Relaxed point defects in MgCd2Te3 (Cc)

Each is one defect in a periodic cell, named by the atoms that it adds and removes. Nearby atoms may have rearranged, and its site needn't be the most stable one. Unless it was free, the lattice is the bulk crystal's, which may come from another functional.

One Te vacancy (Cd16Mg8Te23, charge +2), relaxed in r2SCAN+rVV10:
47
Lattice="6.6215 -6.8845 -7.4944 6.6215 6.8845 -7.4944 9.2665 -6.8845 7.5028" pbc="T T T"
Mg 11.881 -1.114 -11.263
Cd 15.972 -3.47 -11.178
Te 10.593 -3.434 -10.395
Te 14.494 -1.23 -10.299
Te 10.576 1.094 -10.239
Cd 10.927 -2.888 -7.729
Mg 14.621 -5.742 -7.562
Mg 10.543 1.144 -7.458
Cd 14.569 -1.175 -7.444
Te 17.204 -5.733 -6.569
Te 13.193 1.15 -6.62
Te 13.299 -3.531 -6.517
Te 9.233 -1.115 -6.5
Te 9.237 3.407 -6.517
Cd 17.158 -10.284 -3.767
Cd 17.214 -5.741 -3.76
Cd 13.264 1.147 -3.815
Cd 5.378 1.152 -3.753
Mg 13.214 -8.063 -3.733
Cd 5.227 -3.5 -3.724
Cd 13.215 -3.406 -3.685
Mg 9.344 -1.151 -3.728
Cd 9.224 -5.734 -3.026
Te 3.934 -1.118 -2.89
Te 11.989 -10.326 -2.783
Te 15.837 -8.014 -2.847
Te 11.965 -5.773 -2.778
Te 15.9 -3.431 -2.844
Te 7.903 -3.339 -2.802
Te 11.925 -1.113 -2.788
Te 8.004 1.098 -2.815
Mg 15.243 -12.628 -0.255
Cd 4.305 -1.694 -0.237
Cd 15.872 -8.014 -0.055
Cd 15.87 -3.462 -0.055
Cd 11.89 -10.292 0.045
Mg 11.972 -5.754 0.012
Cd 7.952 -3.417 0.049
Cd 11.89 -1.175 0.042
Te 14.571 -5.738 0.939
Te 10.619 -3.512 0.918
Te 14.584 -10.312 0.963
Te 10.607 -7.971 0.954
Te 14.581 -1.168 0.974
Te 6.678 -1.066 0.987
Mg 10.563 -8.073 3.718
Te 9.317 -5.774 4.636

One interstitial Te atom (Cd16Mg8Te25, charge -2), relaxed in r2SCAN+rVV10:
49
Lattice="6.6215 -6.8845 -7.4944 6.6215 6.8845 -7.4944 9.2665 -6.8845 7.5028" pbc="T T T"
Mg 11.967 -1.169 -11.186
Te 10.572 -3.407 -10.38
Te 14.617 -1.247 -10.416
Te 10.696 1.108 -10.241
Cd 10.553 -3.415 -7.561
Cd 14.706 -1.214 -7.607
Mg 6.662 -5.751 -7.438
Mg 14.395 -5.779 -7.387
Mg 10.626 1.183 -7.439
Cd 18.546 -3.43 -7.215
Te 9.083 -1.22 -6.764
Te 9.064 3.566 -6.833
Te 9.289 -5.728 -6.579
Te 13.209 -3.413 -6.57
Te 17.091 -5.751 -6.549
Te 10.746 1.2 -4.753
Mg 13.216 -7.996 -3.758
Mg 9.38 -0.94 -3.833
Cd 5.211 1.141 -3.831
Cd 17.135 -10.35 -3.659
Cd 9.205 -5.72 -3.749
Cd 17.337 -5.734 -3.737
Cd 13.154 -3.499 -3.748
Cd 9.362 3.336 -3.747
Cd 5.385 -3.444 -3.644
Cd 13.239 1.201 -3.644
Te 15.845 -7.981 -2.925
Te 15.852 -3.474 -2.943
Te 8.088 -3.266 -2.942
Te 3.903 -1.172 -2.912
Te 11.862 -5.797 -2.793
Te 7.694 1.087 -2.61
Te 11.996 -1.331 -2.526
Te 12.111 -10.066 -2.449
Cd 15.724 -8.13 -0.122
Cd 8.105 -3.389 -0.142
Cd 15.71 -3.347 -0.147
Cd 3.941 -1.14 -0.098
Mg 11.908 -5.761 -0.02
Cd 11.927 -1.178 0.22
Te 6.925 -5.737 0.646
Te 14.523 -5.735 0.843
Te 14.608 -10.427 1.05
Te 10.655 -3.524 1.033
Te 6.574 -1.236 0.968
Te 10.634 -7.968 1.068
Te 14.59 -1.064 1.064
Mg 10.524 -8.051 3.809
Te 9.272 -5.794 4.793

One interstitial Te atom (Cd16Mg8Te25, charge -1, atomic moments summing to 0.6 μB), relaxed in r2SCAN+rVV10:
49
Lattice="6.6215 -6.8845 -7.4944 6.6215 6.8845 -7.4944 9.2665 -6.8845 7.5028" pbc="T T T"
Mg 11.943 -1.162 -11.263
Cd 15.909 -3.504 -11.03
Te 10.586 -3.398 -10.383
Te 14.571 -1.16 -10.383
Te 10.676 1.091 -10.272
Cd 10.57 -3.506 -7.57
Cd 14.699 -1.233 -7.568
Mg 6.673 -5.764 -7.481
Mg 10.696 1.039 -7.486
Mg 14.425 -5.785 -7.358
Te 9.118 -1.291 -6.778
Te 9.127 3.419 -6.726
Te 9.286 -5.796 -6.575
Te 13.218 -3.43 -6.561
Te 17.113 -5.724 -6.547
Te 10.609 1.262 -4.753
Mg 9.222 -0.949 -3.901
Cd 9.244 -5.687 -3.753
Cd 5.149 1.102 -3.765
Cd 13.291 1.323 -3.755
Cd 17.18 -10.31 -3.739
Mg 13.232 -7.941 -3.736
Cd 17.297 -5.713 -3.729
Cd 5.364 -3.458 -3.652
Cd 13.2 -3.421 -3.746
Te 15.855 -7.983 -2.918
Te 15.872 -3.44 -2.862
Te 8.053 -3.285 -2.898
Te 11.894 -5.723 -2.787
Te 3.878 -1.219 -2.831
Te 11.936 -1.158 -2.734
Te 7.658 1.085 -2.577
Te 12.096 -10.058 -2.497
Cd 15.743 -8.152 -0.123
Cd 8.104 -3.388 -0.096
Mg 11.911 -5.759 -0.017
Cd 15.73 -3.464 -0.049
Cd 3.968 -1.222 -0.013
Cd 11.934 -1.089 0.064
Cd 11.96 -10.313 0.249
Te 6.918 -5.746 0.733
Te 14.511 -5.814 0.905
Te 10.707 -3.456 0.946
Te 14.625 -10.449 1.042
Te 6.599 -1.235 1.001
Te 14.593 -1.099 0.975
Te 10.646 -7.981 1.052
Mg 10.528 -8.031 3.799
Te 9.298 -5.742 4.746

Te in place of one Mg atom (Cd16Mg7Te25, charge +2), loosely relaxed in r2SCAN+rVV10:
48
Lattice="6.6215 -6.8845 -7.4944 6.6215 6.8845 -7.4944 9.2665 -6.8845 7.5028" pbc="T T T"
Mg 11.943 -1.12 -11.154
Te 10.633 -3.417 -10.34
Te 14.552 -1.168 -10.298
Te 10.569 1.093 -10.273
Te 6.646 -5.745 -7.504
Mg 14.559 -5.746 -7.519
Cd 18.399 -3.449 -7.54
Cd 10.65 -3.334 -7.536
Cd 14.568 -1.167 -7.47
Cd 6.686 -1.074 -7.528
Mg 10.614 1.132 -7.5
Cd 6.687 3.349 -7.532
Te 13.27 -3.491 -6.561
Te 13.236 1.147 -6.591
Te 9.441 -5.74 -6.491
Te 17.159 -5.735 -6.538
Te 9.293 -1.11 -6.529
Te 9.301 3.385 -6.545
Cd 17.26 -10.225 -3.761
Mg 13.226 -8.015 -3.774
Mg 9.27 -1.132 -3.759
Cd 13.1 1.157 -3.79
Cd 17.183 -5.732 -3.72
Cd 13.217 -3.472 -3.749
Cd 5.345 1.147 -3.734
Cd 9.259 3.419 -3.724
Cd 9.26 -5.733 -3.595
Cd 5.302 -3.492 -3.584
Te 11.932 -10.267 -2.829
Te 15.831 -8.029 -2.819
Te 11.938 -5.778 -2.784
Te 7.977 -3.386 -2.802
Te 15.877 -3.411 -2.819
Te 11.887 -1.171 -2.843
Te 3.96 -1.141 -2.845
Te 7.978 1.105 -2.786
Cd 11.769 -1.135 -0.057
Mg 11.919 -5.755 -0.019
Cd 7.94 -3.421 0.025
Cd 4.029 -1.267 -0.042
Te 14.523 -5.744 0.946
Te 10.621 -3.494 0.931
Te 14.489 -10.257 1.01
Te 10.613 -7.993 0.974
Te 14.473 -1.25 1.004
Te 6.642 -1.105 0.956
Mg 10.632 -8.116 3.73
Te 9.26 -5.756 4.485

Te in place of one Mg atom (Cd16Mg7Te25, charge +1, atomic moments summing to 0.6 μB), loosely relaxed in r2SCAN+rVV10:
48
Lattice="6.6215 -6.8845 -7.4944 6.6215 6.8845 -7.4944 9.2665 -6.8845 7.5028" pbc="T T T"
Mg 11.914 -1.15 -11.27
Te 10.6 -3.414 -10.317
Te 14.514 -1.19 -10.302
Te 10.561 1.05 -10.265
Te 6.965 -5.197 -7.738
Mg 14.554 -5.767 -7.51
Cd 18.36 -3.487 -7.53
Cd 10.679 -3.369 -7.502
Cd 14.57 -1.145 -7.476
Mg 10.557 1.097 -7.497
Te 13.314 -3.481 -6.552
Te 13.188 1.147 -6.613
Te 17.146 -5.786 -6.529
Te 9.256 -1.153 -6.524
Te 9.258 3.355 -6.548
Te 9.541 -5.768 -6.434
Mg 13.239 -8.043 -3.752
Mg 9.249 -1.152 -3.753
Cd 13.086 1.114 -3.806
Cd 17.168 -5.776 -3.702
Cd 13.224 -3.469 -3.735
Cd 5.306 1.157 -3.727
Cd 9.249 3.411 -3.727
Cd 9.26 -5.768 -3.573
Cd 5.263 -3.511 -3.562
Te 11.923 -10.301 -2.826
Te 15.84 -8.094 -2.793
Te 11.952 -5.797 -2.773
Te 7.955 -3.413 -2.803
Te 15.88 -3.449 -2.789
Te 11.859 -1.19 -2.822
Te 3.947 -1.145 -2.807
Te 7.956 1.094 -2.782
Cd 15.872 -7.98 0.024
Mg 11.941 -5.752 -0.003
Cd 7.952 -3.441 0.025
Cd 15.863 -3.377 0.033
Cd 4.025 -1.304 -0.003
Cd 11.936 -1.132 -0.004
Te 10.639 -3.473 0.878
Te 14.591 -1.037 0.946
Te 10.613 -7.993 0.955
Te 14.537 -5.69 0.955
Te 6.653 -1.133 0.974
Te 14.387 -10.194 1.076
Mg 10.634 -8.175 3.713
Cd 10.61 -3.424 3.682
Te 9.243 -5.833 4.369

Mg in place of one Te atom (Cd16Mg9Te23, charge +2), relaxed in r2SCAN+rVV10:
48
Lattice="6.6215 -6.8845 -7.4944 6.6215 6.8845 -7.4944 9.2665 -6.8845 7.5028" pbc="T T T"
Cd 15.952 -3.309 -11.186
Mg 11.913 -1.261 -11.191
Te 10.555 -3.516 -10.336
Te 10.66 1.048 -10.268
Te 14.51 -1.094 -10.242
Cd 10.72 -3.582 -7.562
Cd 18.43 -3.394 -7.555
Mg 14.646 -5.693 -7.489
Mg 10.6 1.228 -7.534
Cd 14.627 -1.169 -7.429
Te 9.229 -1.181 -6.565
Te 9.221 -5.812 -6.548
Te 17.228 -5.69 -6.51
Te 13.293 -3.471 -6.505
Te 13.18 1.105 -6.535
Te 9.247 3.403 -6.518
Mg 7.961 -3.471 -5.611
Mg 9.583 -0.482 -3.895
Cd 17.126 -10.325 -3.676
Mg 13.056 -7.816 -3.677
Cd 17.241 -5.68 -3.677
Cd 13.192 -3.542 -3.685
Cd 5.204 0.997 -3.731
Cd 13.313 1.09 -3.678
Cd 8.639 -5.361 -3.528
Cd 5.983 -3.899 -3.543
Te 15.773 -7.97 -2.883
Te 4.249 -1.52 -2.91
Te 12.023 -10.28 -2.849
Te 11.524 -5.632 -2.82
Te 15.874 -3.404 -2.783
Te 7.888 1.279 -2.766
Te 11.919 -1.179 -2.742
Mg 15.866 -12.739 -0.142
Cd 15.681 -7.988 -0.094
Mg 11.853 -5.719 -0.068
Cd 4.017 -1.303 -0.134
Cd 15.839 -3.439 0.031
Cd 11.927 -1.1 0.097
Cd 7.884 -3.369 0.701
Te 14.603 -10.443 0.935
Te 14.458 -5.715 0.941
Te 10.656 -7.978 1.004
Te 10.616 -3.445 0.968
Te 14.582 -1.127 1.023
Te 6.573 -0.968 1.013
Mg 10.809 -8.179 3.771
Te 9.387 -5.899 4.617

Mg in place of one Te atom (Cd16Mg9Te23, charge -4), relaxed in r2SCAN+rVV10:
48
Lattice="6.6215 -6.8845 -7.4944 6.6215 6.8845 -7.4944 9.2665 -6.8845 7.5028" pbc="T T T"
Mg 12.101 -0.914 -11.209
Cd 15.296 -3.364 -10.933
Te 10.867 -3.334 -10.408
Te 10.616 1.261 -10.344
Cd 18.488 -3.457 -7.572
Cd 10.619 -3.407 -7.593
Cd 14.474 -1.008 -7.62
Mg 10.547 1.104 -7.574
Mg 14.497 -5.825 -7.533
Cd 6.648 3.431 -7.489
Te 9.201 -5.734 -6.781
Te 17.155 -5.774 -6.569
Te 13.307 -3.444 -6.608
Te 13.158 1.27 -6.583
Te 9.255 3.346 -6.451
Te 9.273 -1.172 -6.447
Mg 7.929 -3.747 -5.182
Cd 13.081 1.179 -3.788
Mg 13.189 -8.105 -3.692
Cd 17.235 -5.796 -3.698
Cd 13.182 -3.47 -3.726
Cd 5.364 1.012 -3.642
Mg 9.013 -1.878 -3.134
Te 11.7 -10.302 -2.873
Te 15.87 -8.138 -2.853
Te 8.103 -7.466 -2.905
Cd 6.251 -3.355 -2.947
Te 3.918 -1.272 -2.9
Te 11.995 -5.818 -2.754
Cd 9.107 -4.654 -2.809
Te 15.891 -3.417 -2.836
Te 11.836 -1.156 -2.823
Te 8.027 0.751 -2.785
Cd 7.909 -3.282 -0.611
Mg 15.853 -12.633 -0.241
Cd 3.95 -1.289 -0.072
Cd 15.898 -8.111 -0.024
Mg 11.958 -5.719 -0.003
Cd 11.929 -1.223 0.004
Te 14.567 -10.442 0.911
Te 10.576 -7.996 0.92
Te 14.577 -5.781 0.971
Te 10.574 -3.501 0.96
Te 6.569 -1.14 1.037
Te 14.619 -1.087 0.951
Mg 10.59 -8.034 3.712
Cd 10.804 -3.475 3.752
Te 9.231 -5.748 4.515

Mg in place of one Te atom (Cd16Mg9Te23, charge +1, atomic moments summing to 0.3 μB), relaxed in r2SCAN+rVV10:
48
Lattice="6.6215 -6.8845 -7.4944 6.6215 6.8845 -7.4944 9.2665 -6.8845 7.5028" pbc="T T T"
Cd 15.978 -3.436 -11.186
Mg 11.915 -1.182 -11.208
Te 10.55 -3.461 -10.378
Te 14.525 -1.213 -10.27
Te 10.723 1.188 -10.347
Cd 10.693 -3.516 -7.596
Mg 10.637 1.256 -7.606
Mg 14.629 -5.698 -7.508
Cd 14.625 -1.23 -7.464
Te 9.313 -1.087 -6.659
Te 13.208 1.076 -6.557
Te 9.218 -5.723 -6.482
Te 17.231 -5.707 -6.538
Te 13.268 -3.5 -6.49
Te 9.266 3.409 -6.533
Mg 8.037 -3.336 -5.494
Mg 9.156 -1.036 -3.773
Cd 17.107 -10.335 -3.687
Mg 13.079 -7.829 -3.684
Cd 17.293 -5.667 -3.696
Cd 5.236 1.055 -3.73
Cd 13.247 1.053 -3.694
Cd 13.139 -3.524 -3.65
Cd 8.538 -5.386 -3.378
Cd 6.132 -3.664 -3.408
Te 15.796 -7.95 -2.904
Te 4.205 -1.429 -2.862
Te 12.048 -10.286 -2.835
Te 11.519 -5.672 -2.819
Te 15.856 -3.416 -2.8
Te 11.774 -1.183 -2.816
Te 7.918 1.187 -2.784
Mg 15.889 -12.678 -0.098
Cd 15.8 -7.986 -0.106
Mg 11.876 -5.747 -0.073
Cd 3.97 -1.22 -0.072
Cd 11.889 -10.302 -0.029
Cd 15.851 -3.437 0.025
Cd 11.934 -1.114 0.011
Cd 7.899 -3.405 0.637
Te 14.485 -5.733 0.928
Te 10.634 -3.457 0.949
Te 14.664 -10.382 0.99
Te 10.658 -8.005 1
Te 14.583 -1.111 0.989
Te 6.585 -1.001 1
Mg 10.771 -8.163 3.777
Te 9.339 -5.896 4.64

Mg in place of one Te atom (Cd16Mg9Te23, charge -3, atomic moments summing to 0.4 μB), relaxed in r2SCAN+rVV10:
48
Lattice="6.6215 -6.8845 -7.4944 6.6215 6.8845 -7.4944 9.2665 -6.8845 7.5028" pbc="T T T"
Mg 12.048 -0.928 -11.212
Cd 15.647 -3.44 -11.072
Te 10.761 -3.302 -10.398
Te 14.695 -0.861 -10.396
Te 10.766 1.374 -10.325
Cd 10.604 -3.422 -7.582
Cd 14.488 -1.081 -7.587
Mg 10.572 1.07 -7.564
Mg 14.502 -5.808 -7.49
Cd 18.482 -3.47 -7.544
Cd 6.618 3.435 -7.469
Te 9.178 -5.739 -6.758
Te 17.171 -5.776 -6.551
Te 13.273 -3.467 -6.569
Te 13.184 1.232 -6.611
Te 9.268 3.34 -6.498
Te 9.268 -1.183 -6.411
Mg 7.889 -3.716 -5.231
Cd 13.047 1.074 -3.816
Mg 13.256 -8.04 -3.698
Cd 17.366 -5.702 -3.692
Cd 13.16 -3.512 -3.695
Cd 5.334 1.094 -3.636
Mg 8.887 -1.857 -3.112
Cd 6.243 -3.039 -3.007
Te 11.855 -10.309 -2.858
Te 15.937 -8.032 -2.854
Cd 9.001 -4.83 -2.875
Te 15.878 -3.417 -2.817
Te 3.885 -1.18 -2.846
Te 11.738 -1.228 -2.815
Te 8.01 0.891 -2.769
Te 11.922 -5.837 -2.748
Cd 7.916 -3.352 -0.624
Mg 15.85 -12.653 -0.262
Cd 15.908 -8.09 -0.031
Mg 11.957 -5.724 0.006
Cd 3.984 -1.242 -0.014
Cd 11.918 -1.236 0.014
Te 14.586 -10.439 0.867
Te 10.584 -8.011 0.921
Te 10.547 -3.514 0.941
Te 14.572 -5.779 0.983
Te 6.61 -1.163 1.038
Te 14.601 -1.083 0.952
Mg 10.567 -8.045 3.707
Cd 10.698 -3.461 3.736
Te 9.187 -5.774 4.498

Cd in place of one Te atom (Cd17Mg8Te23, charge +2), relaxed in r2SCAN+rVV10:
48
Lattice="6.6215 -6.8845 -7.4944 6.6215 6.8845 -7.4944 9.2665 -6.8845 7.5028" pbc="T T T"
Cd 15.964 -3.47 -11.204
Mg 11.896 -1.088 -11.247
Te 10.586 -3.434 -10.408
Te 14.501 -1.228 -10.304
Te 10.558 1.098 -10.233
Cd 9.348 -5.733 -8.191
Mg 14.616 -5.74 -7.56
Cd 10.761 -3.13 -7.623
Cd 18.534 -3.437 -7.46
Cd 14.527 -1.197 -7.452
Mg 10.576 1.15 -7.458
Te 17.196 -5.734 -6.563
Te 13.214 1.152 -6.597
Te 13.256 -3.549 -6.533
Te 9.248 -1.112 -6.519
Te 9.247 3.41 -6.534
Cd 17.187 -5.735 -3.751
Cd 5.385 1.148 -3.801
Cd 13.217 1.15 -3.789
Mg 13.22 -8.048 -3.743
Cd 5.258 -3.541 -3.735
Cd 13.221 -3.415 -3.7
Mg 9.338 -1.145 -3.749
Cd 9.225 -5.732 -3.079
Te 3.932 -1.131 -2.91
Te 11.979 -10.307 -2.789
Te 15.837 -8.023 -2.835
Te 11.961 -5.77 -2.779
Te 15.895 -3.416 -2.829
Te 7.912 -3.335 -2.803
Te 11.918 -1.127 -2.788
Te 7.997 1.101 -2.821
Mg 15.631 -12.623 -0.093
Cd 4.147 -1.46 -0.132
Cd 15.876 -8.018 -0.03
Mg 11.927 -5.751 0.013
Cd 7.912 -3.392 0.048
Cd 15.867 -3.437 -0.025
Cd 11.925 -1.142 0.04
Te 10.586 -8.001 0.922
Te 14.544 -5.73 0.905
Te 10.602 -3.476 0.89
Te 14.601 -10.334 0.957
Te 14.602 -1.129 0.988
Te 6.636 -1.043 0.975
Mg 10.547 -8.071 3.677
Cd 10.517 -3.407 3.689
Te 9.302 -5.778 4.662

Cd in place of one Te atom (Cd17Mg8Te23, charge +4), relaxed in r2SCAN+rVV10:
48
Lattice="6.6215 -6.8845 -7.4944 6.6215 6.8845 -7.4944 9.2665 -6.8845 7.5028" pbc="T T T"
Mg 11.986 -0.934 -11.269
Cd 15.996 -3.419 -11.132
Te 10.628 -3.367 -10.353
Te 14.498 -1.226 -10.22
Te 10.503 1.079 -10.159
Cd 10.984 -2.837 -7.624
Mg 14.644 -5.738 -7.531
Cd 6.648 -1.111 -7.484
Cd 6.643 3.422 -7.494
Cd 18.479 -3.392 -7.362
Cd 14.567 -1.197 -7.373
Mg 10.545 1.162 -7.379
Te 13.209 1.154 -6.616
Te 17.213 -5.736 -6.54
Te 13.33 -3.552 -6.464
Te 9.25 3.425 -6.456
Te 9.249 -1.105 -6.443
Cd 12.866 1.165 -3.884
Cd 17.05 -10.138 -3.833
Cd 17.173 -5.744 -3.765
Cd 5.402 -3.797 -3.78
Cd 5.568 1.159 -3.817
Mg 13.196 -8.03 -3.711
Cd 13.202 -3.433 -3.654
Mg 9.368 -1.174 -3.683
Cd 9.22 -5.731 -2.978
Te 3.998 -1.204 -2.899
Te 15.798 -7.967 -2.762
Te 15.862 -3.485 -2.766
Te 8.094 1.112 -2.771
Te 11.997 -10.27 -2.693
Te 11.947 -5.769 -2.746
Te 7.917 -3.328 -2.718
Te 11.939 -1.155 -2.7
Cd 2.657 1.16 -2.335
Mg 15.092 -12.627 -0.224
Cd 4.348 -1.73 -0.172
Mg 11.975 -5.761 0.021
Cd 7.936 -3.382 0.131
Cd 11.888 -1.176 0.128
Te 14.564 -5.728 0.945
Te 10.619 -3.528 0.926
Te 14.57 -10.278 0.985
Te 10.602 -7.945 0.99
Te 14.582 -1.188 1.015
Te 6.688 -1.029 1.027
Mg 10.501 -8.222 3.698
Te 9.209 -5.791 4.619

Cd in place of one Te atom (Cd17Mg8Te23, charge -2), relaxed in r2SCAN+rVV10:
48
Lattice="6.6215 -6.8845 -7.4944 6.6215 6.8845 -7.4944 9.2665 -6.8845 7.5028" pbc="T T T"
Mg 12.065 -1.083 -11.405
Cd 15.878 -3.469 -11.207
Te 10.695 -3.287 -10.429
Te 10.675 1.111 -10.364
Te 14.569 -1.184 -10.19
Mg 7.45 -5.75 -7.829
Cd 9.636 -3.537 -7.715
Mg 10.677 1.141 -7.57
Mg 14.431 -5.75 -7.369
Cd 14.403 -1.399 -7.373
Cd 6.58 -1.132 -7.448
Cd 6.588 3.435 -7.441
Te 17.169 -5.731 -6.575
Te 12.857 -3.596 -6.558
Te 13.295 1.15 -6.627
Te 9.255 -0.956 -6.516
Te 9.269 3.263 -6.545
Cd 9.659 -5.716 -6.09
Cd 5.451 -3.507 -3.909
Mg 13.223 -7.995 -3.777
Cd 13.213 -3.519 -3.767
Cd 13.249 1.144 -3.805
Cd 17.241 -5.732 -3.735
Mg 9.277 -1.146 -3.736
Cd 5.302 1.147 -3.625
Cd 9.449 -5.746 -3.478
Te 4.018 -1.279 -2.945
Te 11.971 -10.309 -2.82
Te 15.868 -8.035 -2.819
Te 15.912 -3.409 -2.808
Te 11.931 -1.149 -2.821
Te 8.002 -3.385 -2.689
Te 7.98 1.094 -2.674
Te 12.119 -5.795 -2.491
Cd 3.049 -1.029 -0.202
Cd 12.093 -10.391 0.026
Cd 12.097 -1.068 0.025
Cd 7.772 -3.184 0.121
Mg 11.848 -5.744 0.228
Te 14.831 -10.567 0.77
Te 10.573 -3.336 0.845
Te 14.824 -0.909 0.81
Te 10.569 -8.143 0.889
Te 14.506 -5.731 1.038
Te 6.229 -1.001 0.974
Mg 10.672 -8.098 3.649
Cd 10.676 -3.385 3.655
Te 9.37 -5.774 4.48

Cd in place of one Te atom (Cd17Mg8Te23, charge -4), relaxed in r2SCAN+rVV10:
48
Lattice="6.6215 -6.8845 -7.4944 6.6215 6.8845 -7.4944 9.2665 -6.8845 7.5028" pbc="T T T"
Mg 12.018 -1.113 -11.243
Te 14.641 -1.001 -10.395
Te 10.462 1.005 -10.363
Te 10.724 -3.413 -10.304
Cd 14.427 -1.061 -7.566
Mg 10.706 1.133 -7.587
Mg 14.511 -5.858 -7.522
Mg 6.673 -5.663 -7.544
Cd 6.677 3.438 -7.511
Cd 10.533 -3.49 -7.446
Cd 6.686 -1.287 -7.433
Te 17.171 -5.781 -6.633
Te 13.287 -3.498 -6.613
Te 9.344 3.403 -6.617
Te 9.384 -1.053 -6.522
Te 9.219 -5.747 -6.441
Cd 7.714 -3.654 -4.433
Cd 13.194 1.161 -3.928
Mg 13.19 -8.087 -3.764
Cd 17.087 -5.856 -3.789
Cd 13.231 -3.506 -3.759
Cd 5.323 1.066 -3.71
Cd 9.019 3.407 -3.734
Mg 9.269 -1.461 -3.609
Te 11.804 -10.34 -2.891
Te 15.93 -3.42 -2.864
Te 3.837 -1.171 -2.916
Te 15.818 -8.171 -2.794
Te 11.973 -1.147 -2.844
Te 7.996 0.949 -2.815
Te 12.017 -5.818 -2.747
Cd 5.643 -3.554 -2.532
Cd 9.083 -5.093 -2.424
Cd 8.046 -2.697 -1.356
Cd 11.918 -10.315 -0.067
Cd 3.962 -1.034 -0.075
Mg 11.972 -5.687 0.021
Cd 11.931 -1.275 0.012
Te 6.698 -5.523 0.803
Te 10.558 -7.979 0.884
Te 14.613 -5.775 0.933
Te 10.499 -3.507 0.895
Te 14.63 -1.101 0.934
Te 14.515 -10.402 1.02
Te 6.607 -1.182 0.982
Mg 10.528 -7.972 3.672
Cd 10.72 -3.484 3.671
Te 9.234 -5.729 4.666

Cd in place of one Te atom (Cd17Mg8Te23, charge -1, atomic moments summing to 0.4 μB), loosely relaxed in r2SCAN+rVV10:
48
Lattice="6.6215 -6.8845 -7.4944 6.6215 6.8845 -7.4944 9.2665 -6.8845 7.5028" pbc="T T T"
Mg 12.037 -1.082 -11.386
Te 10.686 -3.278 -10.395
Te 10.669 1.122 -10.371
Te 14.56 -1.243 -10.219
Mg 7.066 -5.424 -7.689
Cd 9.567 -3.478 -7.683
Mg 10.733 1.096 -7.593
Mg 14.442 -5.734 -7.403
Cd 14.376 -1.408 -7.382
Te 17.146 -5.733 -6.564
Te 12.784 -3.608 -6.626
Te 13.341 1.147 -6.622
Te 9.229 -0.936 -6.511
Te 9.217 3.134 -6.531
Cd 9.556 -5.816 -6.323
Mg 13.283 -8.051 -3.794
Cd 13.219 -3.482 -3.838
Cd 5.372 -3.424 -3.781
Cd 13.295 1.161 -3.783
Cd 17.22 -5.732 -3.722
Mg 9.296 -1.144 -3.735
Cd 9.266 3.361 -3.712
Cd 9.429 -5.887 -3.591
Cd 5.261 1.157 -3.593
Te 11.968 -10.313 -2.829
Te 15.891 -8.05 -2.794
Te 8.039 -3.469 -2.848
Te 15.887 -3.408 -2.819
Te 3.962 -1.216 -2.768
Te 11.947 -1.135 -2.832
Te 7.956 1.071 -2.694
Te 12.102 -5.808 -2.648
Cd 11.97 -10.358 0.004
Cd 15.827 -3.414 0.037
Cd 7.958 -3.323 -0.028
Cd 12.118 -1.03 0.008
Cd 15.828 -7.9 0.064
Mg 11.84 -5.764 0.079
Cd 3.633 -1.308 0.176
Te 10.674 -3.352 0.833
Te 14.867 -0.858 0.832
Te 14.651 -10.341 0.883
Te 10.525 -8.091 0.921
Te 6.502 -1.155 0.942
Te 14.449 -5.664 1.058
Cd 10.691 -3.389 3.647
Mg 10.655 -8.069 3.702
Te 9.387 -5.732 4.576

Cd in place of one Te atom (Cd17Mg8Te23, charge -3, atomic moments summing to 0.4 μB), relaxed in r2SCAN+rVV10:
48
Lattice="6.6215 -6.8845 -7.4944 6.6215 6.8845 -7.4944 9.2665 -6.8845 7.5028" pbc="T T T"
Mg 12.05 -0.925 -11.243
Cd 15.638 -3.443 -11.113
Te 10.751 -3.277 -10.406
Te 14.702 -0.867 -10.414
Te 10.707 1.333 -10.319
Cd 10.566 -3.348 -7.574
Cd 14.47 -1.064 -7.598
Mg 14.51 -5.786 -7.51
Cd 6.639 -1.258 -7.454
Mg 10.549 1.076 -7.543
Te 9.185 -5.747 -6.938
Te 17.161 -5.751 -6.574
Te 13.257 -3.457 -6.593
Te 13.173 1.254 -6.631
Te 9.262 3.372 -6.527
Te 9.267 -1.13 -6.387
Cd 8.043 -4.151 -4.844
Cd 13.032 1.07 -3.834
Mg 13.296 -8.112 -3.729
Cd 17.308 -5.72 -3.719
Cd 13.201 -3.453 -3.722
Cd 5.35 1.143 -3.654
Mg 8.856 -1.861 -3.297
Cd 6.087 -3.152 -3.035
Te 11.829 -10.318 -2.873
Te 3.908 -1.153 -2.897
Te 15.937 -8.055 -2.803
Te 15.908 -3.384 -2.836
Te 11.708 -1.228 -2.833
Te 8.017 0.887 -2.784
Te 12.093 -5.842 -2.729
Cd 9.295 -4.908 -2.499
Cd 7.805 -3.313 -0.7
Mg 15.788 -12.564 -0.232
Cd 11.899 -10.32 -0.053
Cd 3.998 -1.243 -0.055
Mg 11.974 -5.703 0.038
Cd 15.875 -3.419 0.014
Cd 11.892 -1.224 0.005
Te 10.564 -7.983 0.901
Te 10.508 -3.498 0.919
Te 14.583 -1.055 0.927
Te 14.518 -10.411 0.978
Te 14.592 -5.759 0.978
Te 6.625 -1.159 0.999
Mg 10.571 -7.998 3.688
Cd 10.69 -3.456 3.714
Te 9.158 -5.751 4.512
